Relaxed crystal structures

SrPd2Be2 (I4/mmm), relaxed in PBEsol:
{"group": "I4/mmm", "cell": {"a": 4.044, "c": 10.25}, "sites": [["Sr", "2a", 0, 0, 0], ["Pd", "4d", 0, 0.5, 0.25], ["Be", "4e", 0, 0, 0.3528]]}

SrPd2Al2 (I4/mmm), relaxed in PBEsol:
{"group": "I4/mmm", "cell": {"a": 4.18, "c": 11.277}, "sites": [["Sr", "2a", 0, 0, 0], ["Al", "4d", 0, 0.5, 0.25], ["Pd", "4e", 0, 0, 0.3752]]}

SrPd2Al2 (I4/mmm), relaxed in r2SCAN:
{"group": "I4/mmm", "cell": {"a": 4.199, "c": 11.437}, "sites": [["Sr", "2a", 0, 0, 0], ["Al", "4d", 0, 0.5, 0.25], ["Pd", "4e", 0, 0, 0.3733]]}
